Relaxed point defects in BaWS4 (I41/acd)

Each is one defect in a periodic cell, named by the atoms that it adds and removes. Nearby atoms may have rearranged, and its site needn't be the most stable one. Unless it was free, the lattice is the bulk crystal's, which may come from another functional.

One S vacancy (Ba8S31W8, charge +2), loosely relaxed in r2SCAN+rVV10:
47
Lattice="-11.7691 0 0 0 -11.7691 0 -5.8846 -5.8846 10.5822" pbc="T T T"
S -10.811 -10.328 0.017
W -3.097 -8.403 0.036
S -10.822 -4.54 0.017
W -3.028 -2.478 0.039
W -8.959 -3.383 0.057
S -1.239 -1.211 0.068
S -4.867 -1.298 0.171
S -8.914 -7.76 1.62
S -2.923 -3.911 1.699
S -3.041 -9.588 1.888
S -8.874 -2.252 1.929
Ba -11.86 -8.558 2.505
Ba -6.068 -8.755 2.565
Ba -5.9 -3.263 2.557
Ba -11.894 -2.82 2.678
S -6.574 -11.88 3.003
S -10.883 -5.731 3.532
S -4.875 -6.055 3.651
S -10.327 -11.222 3.771
W -5.849 -11.841 5.029
S -7.464 -4.161 5.218
S -4.592 -13.583 5.306
S -4.65 -10.061 5.329
S -13.323 -7.732 5.251
W -6.266 -5.988 5.343
W -12.186 -5.851 5.291
S -13.488 -4.085 5.32
S -10.025 -14.325 5.355
S -7.558 -7.76 5.355
W -9.81 -12.2 5.625
S -7.648 -11.827 6.508
S -10.897 -5.858 7.062
S -11.201 -11.66 7.194
S -5.051 -5.877 7.164
Ba -6.124 -14.753 7.96
Ba -11.913 -14.738 7.969
Ba -6.005 -8.757 8.049
Ba -11.949 -8.633 8.078
S -14.903 -13.789 8.651
S -8.968 -9.526 8.765
S -8.981 -15.671 8.921
S -14.844 -7.823 8.989
S -13.105 -16.295 10.498
W -14.871 -15.005 10.481
S -7.216 -12.994 10.489
S -13.062 -10.536 10.482
S -10.807 -13.084 10.558

One S vacancy (Ba8S31W8, charge +1, atomic moments summing to 0.8 μB), loosely relaxed in r2SCAN+rVV10:
47
Lattice="-11.7691 0 0 0 -11.7691 0 -5.8846 -5.8846 10.5822" pbc="T T T"
W -3.064 -8.425 0.044
S -4.888 -7.22 0.006
S -10.821 -4.534 0.028
W -8.961 -3.373 0.049
W -2.999 -2.486 0.042
S -1.199 -1.238 0.039
S -4.829 -1.288 0.157
S -8.891 -7.756 1.62
S -2.91 -3.89 1.729
S -3.006 -9.624 1.887
S -8.881 -2.205 1.894
Ba -11.822 -8.604 2.537
Ba -6.04 -8.792 2.592
Ba -5.89 -3.2 2.595
Ba -11.879 -2.792 2.707
S -6.603 -11.859 3.009
S -10.917 -5.738 3.525
S -4.913 -6.049 3.646
S -10.262 -11.171 3.759
W -5.863 -11.834 5.042
S -7.511 -4.174 5.201
S -10.107 -14.296 5.345
S -4.585 -13.597 5.321
S -4.622 -10.041 5.347
S -13.324 -7.753 5.268
S -7.616 -7.763 5.325
W -6.315 -5.995 5.332
W -12.202 -5.863 5.3
S -13.52 -4.114 5.342
W -9.854 -12.155 5.657
S -7.688 -11.866 6.469
S -10.904 -5.86 7.066
S -11.277 -11.637 7.231
S -5.13 -5.894 7.176
Ba -6.105 -14.713 7.902
Ba -11.89 -14.712 7.96
Ba -5.999 -8.839 7.966
Ba -11.928 -8.649 8.093
S -14.88 -13.757 8.649
S -8.952 -9.566 8.791
S -8.953 -15.674 8.913
S -14.847 -7.854 8.944
S -13.094 -16.283 10.476
W -14.855 -14.987 10.469
S -7.179 -13.019 10.514
S -13.054 -10.52 10.518
S -16.685 -16.189 10.566

One Ba vacancy (Ba7S32W8, charge -2), relaxed in r2SCAN+rVV10:
47
Lattice="-11.7691 0 0 0 -11.7691 0 -5.8846 -5.8846 10.5822" pbc="T T T"
S -10.614 -10.401 0.017
S -1.131 -7.276 0.009
S -10.714 -4.585 0.03
W -8.825 -3.44 0.016
S -1.062 -1.271 0.027
S -7.103 -4.75 0.263
S -4.674 -1.111 0.266
S -2.965 -9.805 1.727
S -2.912 -3.871 1.659
S -8.857 -2.016 1.704
S -8.781 -7.897 1.78
Ba -5.863 -8.843 2.642
Ba -11.782 -2.929 2.643
Ba -5.879 -2.938 2.585
Ba -11.775 -8.84 2.698
S -6.838 -11.735 3.547
S -4.937 -5.921 3.507
S -12.722 -11.794 3.632
S -10.868 -5.853 3.569
S -9.959 -10.043 5.026
S -13.593 -7.616 5.015
S -10.118 -13.654 5.257
S -4.313 -13.572 5.274
W -11.264 -11.766 5.292
W -5.552 -11.765 5.321
S -4.312 -9.967 5.345
S -7.435 -7.704 5.334
W -12.287 -5.891 5.261
W -6.202 -5.901 5.295
S -7.442 -4.095 5.266
S -13.436 -4.005 5.254
S -6.823 -11.794 7.111
S -11.188 -6.031 7.13
S -4.9 -5.878 7.064
S -12.331 -11.632 7.179
Ba -11.773 -14.721 7.825
Ba -5.867 -14.729 7.932
Ba -5.879 -8.818 8.042
S -8.979 -9.359 8.69
S -14.574 -8.22 8.734
S -8.807 -15.668 8.752
S -14.724 -13.744 8.796
S -12.894 -16.276 10.531
W -8.826 -14.395 10.542
S -10.626 -13.156 10.525
W -14.696 -15.041 10.569
W -8.836 -8.3 10.581

One Ba vacancy (Ba7S32W8, charge -1, atomic moments summing to 0.6 μB), relaxed in r2SCAN+rVV10:
47
Lattice="-11.7691 0 0 0 -11.7691 0 -5.8846 -5.8846 10.5822" pbc="T T T"
S -10.614 -10.406 0.015
S -1.134 -7.27 0.013
S -10.709 -4.576 0.017
W -8.823 -3.438 0.005
S -1.056 -1.29 0.018
S -7.106 -4.76 0.245
S -4.663 -1.108 0.244
S -2.916 -3.885 1.644
S -2.966 -9.805 1.734
S -8.855 -2.007 1.683
S -8.785 -7.895 1.778
Ba -5.867 -8.847 2.642
Ba -11.79 -2.926 2.641
Ba -5.862 -2.931 2.605
Ba -11.775 -8.846 2.677
S -6.843 -11.739 3.55
S -4.933 -5.923 3.506
S -10.862 -5.854 3.582
S -12.734 -11.791 3.652
S -9.951 -10.049 5.04
S -13.606 -7.605 5.041
S -10.133 -13.653 5.266
S -4.311 -13.571 5.277
W -11.269 -11.763 5.304
W -5.554 -11.766 5.322
S -4.311 -9.968 5.342
S -7.443 -7.696 5.33
W -12.28 -5.886 5.27
W -6.203 -5.898 5.293
S -7.445 -4.093 5.262
S -13.419 -3.999 5.263
S -6.826 -11.788 7.11
S -11.18 -6.054 7.135
S -4.905 -5.879 7.065
S -12.339 -11.603 7.19
Ba -11.772 -14.716 7.86
Ba -5.87 -14.725 7.933
Ba -5.885 -8.817 8.009
S -8.993 -9.377 8.682
S -14.537 -8.221 8.718
S -8.811 -15.668 8.76
S -14.721 -13.746 8.796
S -12.898 -16.282 10.534
W -8.826 -14.393 10.547
S -10.623 -13.15 10.53
W -14.697 -15.043 10.569
W -8.832 -8.312 10.568

One W vacancy (Ba8S32W7, charge -6), loosely relaxed in r2SCAN+rVV10:
47
Lattice="-11.7691 0 0 0 -11.7691 0 -5.8846 -5.8846 10.5822" pbc="T T T"
S -10.579 -10.465 0
S -4.686 -7.222 0.014
W -8.872 -3.31 0.002
W -2.928 -8.547 0.105
S -10.8 -4.375 0.103
S -1.045 -7.389 0.179
S -7.173 -4.655 0.152
S -8.779 -1.85 1.642
S -8.804 -7.836 1.673
S -3.057 -9.805 1.873
S -2.867 -3.659 1.883
Ba -5.939 -8.795 2.609
Ba -5.957 -2.927 2.638
Ba -11.599 -9.141 2.915
Ba -11.641 -2.549 3.006
S -13.023 -11.74 3.18
S -4.867 -5.903 3.431
S -11.081 -5.804 3.445
S -6.826 -11.715 3.548
S -4.297 -13.579 5.24
S -9.807 -9.467 5.242
S -13.538 -7.678 5.187
S -9.803 -14.07 5.318
W -5.517 -11.768 5.305
S -4.291 -9.961 5.337
S -7.38 -7.652 5.307
W -12.289 -5.871 5.263
W -6.077 -5.881 5.275
S -7.384 -4.114 5.266
S -13.53 -4.06 5.367
S -6.768 -11.82 7.106
S -11.041 -5.941 7.056
S -4.836 -5.859 7.098
S -12.893 -11.788 7.576
Ba -11.628 -9.149 7.554
Ba -11.559 -14.429 7.669
Ba -5.934 -8.814 7.934
Ba -5.939 -14.769 7.973
S -14.816 -13.793 8.699
S -14.63 -8.092 8.685
S -8.796 -15.735 8.901
S -8.787 -9.883 8.92
S -12.819 -16.194 10.417
S -7.16 -7.105 10.408
W -14.696 -15.033 10.48
S -10.789 -7.363 10.474
W -8.871 -8.441 10.571

One W vacancy (Ba8S32W7, charge -4), loosely relaxed in r2SCAN+rVV10:
47
Lattice="-11.7691 0 0 0 -11.7691 0 -5.8846 -5.8846 10.5822" pbc="T T T"
S -4.887 -1.41 0.009
S -4.634 -7.258 0.075
W -3.02 -2.576 0.11
W -2.864 -8.544 0.16
S -1.013 -7.345 0.154
S -8.872 -1.865 1.513
S -8.739 -7.829 1.612
S -2.932 -9.784 1.961
S -2.965 -3.701 1.997
Ba -5.888 -8.801 2.639
Ba -6.077 -2.945 2.62
Ba -11.57 -9.02 2.784
Ba -11.731 -2.642 2.818
S -10.95 -5.79 3.412
S -12.371 -11.694 3.545
S -6.893 -11.708 3.491
S -5.36 -5.86 3.479
S -4.401 -13.585 5.221
S -13.395 -7.661 5.194
W -12.137 -5.859 5.247
S -9.544 -14.595 5.268
W -5.633 -11.777 5.285
S -9.552 -8.92 5.281
S -7.723 -7.87 5.257
W -6.673 -5.877 5.272
S -7.724 -3.881 5.272
S -4.396 -9.972 5.376
S -13.373 -4.044 5.387
S -6.937 -11.842 7.044
S -10.841 -5.94 7.008
S -5.392 -5.899 7.089
S -11.719 -11.796 7.377
Ba -11.524 -14.602 7.834
Ba -11.725 -8.963 7.788
Ba -5.939 -14.733 7.939
Ba -6.117 -8.827 7.921
S -14.7 -13.798 8.626
S -14.784 -8.087 8.552
S -8.739 -15.771 8.989
S -8.891 -9.893 9.043
W -14.639 -15.031 10.436
W -14.813 -9.202 10.45
S -16.41 -16.317 10.518
S -12.805 -16.237 10.453
S -7.138 -7.181 10.544
S -13.054 -10.486 10.578
S -16.681 -10.347 10.562

One W vacancy (Ba8S32W7, charge -2), loosely relaxed in r2SCAN+rVV10:
47
Lattice="-11.7691 0 0 0 -11.7691 0 -5.8846 -5.8846 10.5822" pbc="T T T"
S -10.599 -10.391 0.024
S -1.112 -1.348 0.048
W -2.925 -8.538 0.067
S -1.119 -7.309 0.123
W -2.97 -2.522 0.051
S -4.757 -1.256 0.065
S -8.95 -2.106 1.699
S -8.777 -7.869 1.756
S -3.032 -3.819 1.813
S -2.969 -9.819 1.858
Ba -11.814 -3.211 2.644
Ba -5.977 -2.889 2.605
Ba -5.894 -8.77 2.665
Ba -11.606 -9.088 2.983
S -6.88 -11.701 3.511
S -10.989 -6.036 3.456
S -5.016 -5.817 3.486
S -12.481 -13.245 5.04
S -10.508 -13.905 5.097
S -4.345 -13.54 5.242
S -13.597 -4.319 5.248
W -5.593 -11.741 5.288
S -4.362 -9.927 5.342
S -13.453 -7.823 5.308
S -7.526 -7.525 5.292
W -12.234 -6.001 5.294
W -6.286 -5.739 5.28
S -7.544 -3.939 5.255
S -9.813 -9.198 5.482
S -11.303 -10.652 5.573
S -6.872 -11.773 7.067
S -5.009 -5.771 7.075
S -11.039 -5.848 7.158
Ba -11.801 -14.651 7.692
Ba -11.742 -8.781 7.866
Ba -5.996 -8.742 7.896
Ba -5.909 -14.65 7.974
S -14.74 -7.909 8.75
S -14.731 -13.718 8.766
S -8.77 -15.684 8.857
S -8.875 -9.712 8.882
S -16.534 -10.514 10.373
S -12.882 -16.238 10.524
W -14.691 -15.014 10.55
S -12.904 -10.426 10.53
W -14.754 -9.242 10.484
S -10.606 -13.163 10.572

One W vacancy (Ba8S32W7, charge -5, atomic moments summing to 0.6 μB), loosely relaxed in r2SCAN+rVV10:
47
Lattice="-11.7691 0 0 0 -11.7691 0 -5.8846 -5.8846 10.5822" pbc="T T T"
S -4.666 -7.249 0.034
W -2.997 -2.566 0.046
W -2.892 -8.545 0.117
S -1.033 -7.351 0.148
S -7.157 -4.619 0.084
S -10.786 -4.397 0.055
S -8.763 -7.815 1.63
S -8.808 -1.841 1.585
S -2.986 -9.785 1.906
S -2.909 -3.667 1.943
Ba -5.921 -8.817 2.623
Ba -6.017 -2.937 2.652
Ba -11.583 -9.052 2.832
Ba -11.677 -2.567 2.935
S -12.761 -11.675 3.407
S -11.035 -5.785 3.441
S -6.847 -11.719 3.541
S -5.048 -5.893 3.451
S -4.324 -13.58 5.232
S -9.701 -9.313 5.25
S -13.5 -7.673 5.168
S -9.692 -14.211 5.307
W -5.547 -11.772 5.305
S -4.312 -9.972 5.345
S -7.521 -7.744 5.298
W -12.251 -5.869 5.255
W -6.296 -5.891 5.271
S -7.528 -4.045 5.275
S -13.49 -4.06 5.381
S -10.985 -5.959 7.036
S -6.799 -11.823 7.105
S -5.013 -5.881 7.068
S -12.673 -11.833 7.469
Ba -11.674 -9.116 7.624
Ba -11.549 -14.514 7.738
Ba -5.989 -8.813 7.924
Ba -5.926 -14.759 7.953
S -14.674 -8.077 8.629
S -14.761 -13.809 8.659
S -8.764 -15.755 8.936
S -8.822 -9.891 8.979
S -12.807 -16.22 10.428
W -14.665 -15.031 10.456
W -14.765 -9.185 10.528
S -10.778 -7.34 10.526
S -7.148 -7.139 10.473
S -16.446 -16.323 10.555

One interstitial S atom (Ba8S33W8, charge -2), loosely relaxed in r2SCAN+rVV10:
49
Lattice="-11.7691 0 0 0 -11.7691 0 -5.8846 -5.8846 10.5822" pbc="T T T"
W -8.796 -9.151 0.029
W -2.927 -8.487 0.016
S -1.116 -7.258 0.016
S -10.596 -10.392 0.086
S -7.127 -4.704 0.06
W -8.908 -3.435 0.126
W -2.922 -2.217 0.166
S -2.789 -4.282 0.951
S -2.904 -9.714 1.821
S -8.735 -7.871 1.814
S -8.931 -2.313 2.007
S -3.167 -12.983 2.241
Ba -5.712 -2.933 2.529
Ba -12.091 -2.938 2.607
Ba -5.836 -8.898 2.679
Ba -11.698 -8.758 2.691
S -12.481 -11.678 3.46
S -4.87 -5.938 3.475
S -6.863 -11.775 3.6
S -10.926 -5.78 3.565
W -6.176 -5.883 5.241
S -7.413 -4.082 5.21
S -10.15 -13.62 5.329
W -11.303 -11.754 5.292
S -10.073 -9.944 5.35
S -13.41 -7.731 5.265
S -7.422 -7.677 5.261
W -12.235 -5.875 5.325
S -4.379 -13.609 5.421
W -5.599 -11.796 5.391
S -4.33 -10.006 5.399
S -13.51 -4.087 5.378
S -12.705 -11.764 6.996
S -4.907 -5.862 7.035
S -10.974 -5.893 7.102
S -6.895 -11.788 7.166
Ba -11.776 -14.685 7.926
Ba -5.909 -14.76 7.975
Ba -11.87 -8.866 8.006
Ba -5.932 -8.775 8.027
S -8.909 -8.527 8.458
S -8.815 -15.696 8.842
S -14.748 -13.762 8.826
S -14.749 -7.899 9.032
S -11.026 -7.324 10.482
S -12.889 -16.286 10.552
S -10.62 -13.134 10.561
S -16.609 -10.534 10.571
S -6.735 -7.176 10.556

One interstitial Ba atom (Ba9S32W8, charge +2), loosely relaxed in r2SCAN+rVV10:
49
Lattice="-11.7691 0 0 0 -11.7691 0 -5.8846 -5.8846 10.5822" pbc="T T T"
S -1.143 -1.486 0.003
S -4.789 -1.431 0.053
W -8.904 -3.666 0.25
S -3.006 -4.221 1.382
S -3.049 -9.78 1.592
S -8.883 -7.854 1.886
Ba -9.228 -11.925 2.059
S -8.938 -3.171 2.41
Ba -5.838 -8.684 2.628
Ba -12.04 -8.571 2.622
Ba -12.153 -3.208 2.696
Ba -5.677 -3.19 2.653
S -12.443 -11.79 3.131
S -6.373 -11.8 3.162
S -4.706 -5.972 3.755
S -10.893 -5.859 3.779
W -11.421 -11.71 5.097
S -10.162 -9.924 5.069
S -10.174 -13.504 5.24
W -5.398 -11.764 5.163
S -4.16 -13.552 5.307
S -4.178 -9.967 5.3
S -7.371 -4.108 5.264
S -13.483 -7.729 5.388
S -7.388 -7.709 5.36
W -6.142 -5.914 5.419
S -13.554 -4.124 5.41
W -12.274 -5.903 5.48
S -12.88 -11.659 6.719
S -6.87 -11.743 6.775
S -11.095 -5.888 7.317
S -4.985 -5.849 7.281
Ba -11.884 -14.564 7.859
Ba -5.949 -14.592 7.856
Ba -5.801 -8.862 7.954
Ba -11.961 -8.843 8
S -8.913 -9.562 8.477
S -8.897 -15.506 8.613
S -14.802 -13.483 8.875
S -14.814 -7.703 9.635
W -8.933 -14.313 10.446
S -16.555 -10.74 10.401
W -8.874 -8.544 10.415
S -13.088 -16.184 10.525
S -10.749 -13.086 10.488
S -7.161 -13.028 10.51
S -12.944 -10.649 10.473
S -16.688 -16.029 10.566
W -14.824 -14.833 10.574

One interstitial Ba atom (Ba9S32W8, charge +1, atomic moments summing to 0.7 μB), loosely relaxed in r2SCAN+rVV10:
49
Lattice="-11.7691 0 0 0 -11.7691 0 -5.8846 -5.8846 10.5822" pbc="T T T"
S -4.787 -1.44 0.056
W -8.896 -3.649 0.251
S -2.994 -4.224 1.393
S -3.051 -9.776 1.591
S -8.879 -7.869 1.898
Ba -9.231 -11.877 2.075
S -8.923 -3.121 2.405
Ba -5.853 -8.704 2.621
Ba -12.021 -8.59 2.622
Ba -12.131 -3.204 2.698
Ba -5.672 -3.186 2.658
S -12.442 -11.806 3.137
S -6.382 -11.813 3.165
S -4.716 -5.986 3.745
S -10.9 -5.865 3.766
W -11.422 -11.719 5.107
S -10.158 -9.926 5.07
W -5.397 -11.771 5.164
S -4.151 -13.562 5.28
S -10.175 -13.517 5.26
S -4.177 -9.966 5.297
S -7.367 -4.111 5.26
S -13.494 -7.727 5.373
S -7.392 -7.718 5.363
W -6.143 -5.921 5.416
S -13.562 -4.113 5.408
W -12.283 -5.899 5.472
S -12.887 -11.642 6.727
S -6.869 -11.75 6.783
S -11.106 -5.882 7.314
S -4.978 -5.854 7.272
Ba -11.912 -14.56 7.869
Ba -5.926 -14.591 7.861
Ba -5.795 -8.878 7.95
Ba -11.968 -8.84 7.989
S -8.916 -9.577 8.481
S -8.895 -15.49 8.608
S -14.816 -13.467 8.859
S -14.805 -7.697 9.619
W -8.932 -14.306 10.447
S -16.555 -10.726 10.426
W -8.87 -8.555 10.418
S -13.091 -16.197 10.522
S -10.752 -13.083 10.49
S -7.16 -13.019 10.519
S -12.936 -10.642 10.493
S -16.703 -16.033 10.571
W -14.827 -14.831 10.563
S -7.022 -7.377 10.57

S in place of one Ba atom (Ba7S33W8, charge +2), loosely relaxed in r2SCAN+rVV10:
48
Lattice="-11.7691 0 0 0 -11.7691 0 -5.8846 -5.8846 10.5822" pbc="T T T"
S -7.462 -10.251 0.005
S -4.61 -1.34 0.022
W -9.026 -8.747 0.091
S -4.274 -7.259 0.068
S -0.583 -7.92 0.326
S -11.179 -9.678 0.36
S -3.13 -10.267 1.498
S -8.631 -7.404 1.709
S -2.806 -3.93 1.705
S -8.767 -2.133 1.769
Ba -5.858 -8.848 2.577
Ba -11.649 -3.076 2.605
Ba -5.778 -2.978 2.593
S -13.166 -12.246 3.378
S -6.772 -11.758 3.441
S -4.935 -5.957 3.458
S -10.596 -5.87 3.822
S -12.364 -9.171 3.993
S -10.496 -9.754 4.641
W -11.858 -11.648 4.988
S -4.203 -13.549 5.179
S -10.348 -13.211 5.239
W -5.464 -11.755 5.199
S -4.243 -9.936 5.188
W -6.236 -5.933 5.222
S -7.487 -4.131 5.163
S -7.457 -7.749 5.27
S -13.306 -4.118 5.298
S -13.273 -7.844 5.353
W -12.023 -5.865 5.416
S -13.003 -11.541 6.843
S -6.722 -11.793 7
S -4.926 -5.877 6.99
S -10.964 -5.833 7.315
Ba -5.828 -14.719 7.701
Ba -11.811 -14.446 7.939
Ba -5.773 -8.844 7.886
Ba -11.66 -8.883 8.064
S -8.745 -15.661 8.631
S -8.743 -9.736 8.744
S -14.835 -13.48 8.827
S -14.585 -7.935 8.819
S -16.448 -10.493 10.506
W -8.692 -8.478 10.548
S -6.873 -7.263 10.528
W -8.63 -14.684 10.572
S -12.82 -10.526 10.577
W -14.629 -9.275 10.557

S in place of one Ba atom (Ba7S33W8, charge -2), loosely relaxed in r2SCAN+rVV10:
48
Lattice="-11.7691 0 0 0 -11.7691 0 -5.8846 -5.8846 10.5822" pbc="T T T"
S -10.597 -10.4 0.012
S -1.112 -7.278 0.002
S -0.978 -1.288 0.042
S -10.569 -4.677 0.08
S -4.596 -1.13 0.233
S -6.964 -4.742 0.292
S -2.843 -3.901 1.628
S -2.941 -9.823 1.705
S -8.77 -7.901 1.793
S -8.795 -2.156 1.798
Ba -5.845 -8.86 2.626
Ba -11.71 -2.945 2.649
Ba -5.809 -2.912 2.585
Ba -11.764 -8.84 2.701
S -4.936 -5.921 3.447
S -12.691 -11.805 3.613
S -6.851 -11.741 3.57
S -10.818 -5.868 3.624
S -13.615 -7.594 4.973
S -9.999 -10.01 5.083
S -4.262 -9.974 5.243
S -7.433 -4.096 5.231
S -13.404 -3.993 5.239
S -10.094 -13.627 5.295
S -4.278 -13.572 5.254
W -11.274 -11.76 5.304
W -5.511 -11.759 5.305
S -7.375 -7.714 5.342
W -12.285 -5.896 5.273
W -6.176 -5.888 5.25
S -4.843 -5.813 6.994
S -6.716 -11.751 7.143
S -12.387 -11.673 7.169
S -11.252 -6.068 7.175
Ba -11.767 -14.735 7.831
Ba -5.854 -14.715 7.908
Ba -5.743 -8.749 8.03
S -14.295 -9.12 8.187
S -8.784 -15.671 8.732
S -8.859 -9.356 8.656
S -14.714 -13.734 8.805
S -14.834 -7.423 9.279
S -12.882 -16.271 10.534
W -8.803 -14.405 10.527
S -10.608 -13.174 10.514
W -14.682 -15.033 10.575
W -14.614 -9.383 10.571
W -8.751 -8.319 10.56

S in place of one Ba atom (Ba7S33W8, charge +3, atomic moments summing to 0.6 μB), relaxed in r2SCAN+rVV10:
48
Lattice="-11.7691 0 0 0 -11.7691 0 -5.8846 -5.8846 10.5822" pbc="T T T"
S -7.5 -10.262 0.018
S -4.278 -7.273 0.041
S -4.613 -1.306 0.031
W -9.039 -8.735 0.106
S -0.586 -7.894 0.317
S -11.195 -9.655 0.391
S -3.112 -10.245 1.524
S -8.624 -7.395 1.72
S -2.811 -3.911 1.688
S -8.769 -2.145 1.781
Ba -5.854 -8.852 2.537
Ba -11.682 -3.036 2.568
Ba -5.781 -2.999 2.561
S -4.878 -5.978 3.444
S -13.37 -12.213 3.5
S -6.79 -11.763 3.452
S -10.556 -5.817 3.794
S -12.195 -9.137 3.913
S -10.446 -9.786 4.754
W -11.918 -11.611 5.029
S -4.165 -13.536 5.14
S -10.466 -13.221 5.24
W -5.481 -11.765 5.201
S -4.277 -9.934 5.208
S -13.246 -7.892 5.239
W -6.173 -5.963 5.206
S -7.431 -4.16 5.155
S -7.389 -7.79 5.255
S -13.311 -4.15 5.261
W -12.013 -5.882 5.361
S -13.036 -11.483 6.876
S -6.723 -11.836 7.005
S -4.863 -5.901 6.969
S -10.959 -5.84 7.261
Ba -5.81 -14.766 7.72
Ba -5.775 -8.846 7.927
Ba -11.843 -14.519 7.976
Ba -11.67 -8.833 8.096
S -8.734 -15.692 8.644
S -8.748 -9.695 8.734
S -14.843 -13.473 8.838
S -14.598 -7.941 8.829
S -16.454 -10.502 10.521
W -8.696 -8.444 10.544
S -6.882 -7.22 10.543
W -8.62 -14.684 10.568
S -12.827 -10.538 10.569
W -14.636 -9.283 10.566

S in place of one Ba atom (Ba7S33W8, charge +1, atomic moments summing to 0.6 μB), loosely relaxed in r2SCAN+rVV10:
48
Lattice="-11.7691 0 0 0 -11.7691 0 -5.8846 -5.8846 10.5822" pbc="T T T"
S -4.523 -7.223 0.008
S -6.923 -4.617 0.01
S -4.591 -1.343 0.043
W -8.944 -8.769 0.071
S -0.899 -7.684 0.223
S -10.928 -9.76 0.329
S -3.16 -10.154 1.505
S -8.572 -7.398 1.699
S -2.797 -3.946 1.704
S -8.762 -2.136 1.793
Ba -5.867 -8.831 2.567
Ba -11.641 -3.115 2.609
Ba -5.758 -2.99 2.614
S -13.227 -12.316 3.404
S -6.74 -11.773 3.439
S -4.891 -5.953 3.52
S -10.536 -5.903 3.844
S -12.402 -9.229 3.934
S -10.496 -9.829 4.509
W -11.883 -11.67 4.969
S -4.218 -13.579 5.223
S -10.366 -13.233 5.213
W -5.458 -11.772 5.216
S -4.235 -9.954 5.217
S -7.449 -4.11 5.188
S -13.237 -7.889 5.343
S -7.436 -7.733 5.314
W -6.21 -5.918 5.272
S -13.301 -4.177 5.269
W -11.999 -5.91 5.403
S -12.983 -11.527 6.848
S -6.74 -11.786 6.997
S -4.926 -5.859 7.057
S -10.979 -5.864 7.321
Ba -5.864 -14.702 7.845
Ba -11.857 -14.478 7.943
Ba -5.754 -8.852 7.894
Ba -11.645 -8.894 8.075
S -8.83 -15.566 8.585
S -8.73 -9.73 8.745
S -14.823 -13.505 8.783
S -14.561 -7.923 8.829
S -13.194 -16.116 10.543
W -8.764 -14.561 10.534
S -16.42 -10.498 10.499
S -6.852 -7.278 10.544
W -14.618 -9.261 10.57
W -8.677 -8.482 10.556

S in place of one Ba atom (Ba7S33W8, charge -1, atomic moments summing to 0.6 μB), loosely relaxed in r2SCAN+rVV10:
48
Lattice="-11.7691 0 0 0 -11.7691 0 -5.8846 -5.8846 10.5822" pbc="T T T"
S -10.576 -10.448 0.012
S -10.588 -4.62 0.021
S -0.985 -1.328 0.006
S -4.607 -1.143 0.237
S -7.017 -4.761 0.287
S -2.848 -3.908 1.643
S -2.945 -9.822 1.706
S -8.772 -2.097 1.738
S -8.76 -7.931 1.793
Ba -5.825 -8.849 2.635
Ba -5.761 -2.901 2.622
Ba -11.776 -8.832 2.686
Ba -11.74 -2.92 2.68
S -4.937 -5.912 3.458
S -12.716 -11.783 3.635
S -6.789 -11.735 3.573
S -10.834 -5.852 3.606
S -13.61 -7.603 4.989
S -9.992 -9.999 5.062
W -6.199 -5.884 5.246
S -7.417 -4.066 5.233
S -10.098 -13.6 5.283
S -4.256 -13.553 5.311
W -11.277 -11.734 5.306
S -7.448 -7.677 5.291
W -12.286 -5.894 5.272
S -13.421 -4.001 5.253
W -5.507 -11.757 5.35
S -4.274 -9.945 5.378
S -4.883 -5.876 7.01
S -6.788 -11.787 7.132
S -12.36 -11.631 7.197
S -11.235 -6.063 7.166
Ba -11.757 -14.729 7.826
Ba -5.85 -14.744 7.934
Ba -5.93 -8.782 7.961
S -14.09 -9.105 8.186
S -8.792 -15.68 8.739
S -8.935 -9.407 8.675
S -14.708 -13.759 8.814
S -14.648 -7.421 9.158
S -12.859 -16.294 10.527
W -8.805 -14.406 10.526
S -10.608 -13.169 10.513
W -14.668 -15.067 10.578
S -6.992 -13.17 10.576
W -14.625 -9.361 10.57
W -8.772 -8.342 10.563

S in place of one W atom (Ba8S33W7, charge +2), loosely relaxed in r2SCAN+rVV10:
48
Lattice="-11.7691 0 0 0 -11.7691 0 -5.8846 -5.8846 10.5822" pbc="T T T"
S -7.097 -4.673 0.012
S -7.194 -10.588 0.078
W -8.885 -9.196 0.078
S -10.726 -4.659 0.098
W -8.9 -3.44 0.139
S -4.815 -1.425 0.088
S -10.798 -10.266 0.176
S -2.887 -4.029 1.637
S -2.787 -9.52 1.724
S -8.705 -7.852 1.799
S -8.857 -2.281 2.003
Ba -11.819 -8.03 2.222
Ba -5.796 -8.872 2.644
Ba -11.907 -2.851 2.628
Ba -5.808 -3.172 2.667
S -6.503 -11.865 3.318
S -4.852 -6.034 3.676
S -10.533 -5.573 3.677
S -9.88 -11.679 4.147
S -10.73 -9.967 4.733
S -13.192 -7.613 5.101
W -5.401 -11.867 5.208
S -4.155 -13.672 5.28
S -12.759 -10.61 5.267
S -7.488 -7.847 5.306
W -11.929 -5.828 5.335
S -7.485 -4.197 5.255
S -12.459 -12.663 5.436
S -4.2 -10.036 5.369
W -6.269 -6.021 5.355
S -13.227 -4.06 5.392
S -10.401 -12.781 5.851
S -6.885 -11.908 6.826
S -10.756 -6.028 7.169
S -5.08 -5.991 7.197
Ba -5.879 -14.767 7.89
Ba -5.925 -8.99 7.957
Ba -11.954 -8.823 8.033
Ba -11.878 -15.014 8.151
S -8.983 -9.712 8.669
S -8.846 -15.646 8.762
S -14.715 -13.842 8.844
S -14.803 -7.93 9.028
S -7.257 -12.831 10.209
W -8.9 -14.252 10.447
S -10.804 -13.167 10.474
W -8.885 -8.525 10.515
S -7.09 -7.268 10.52
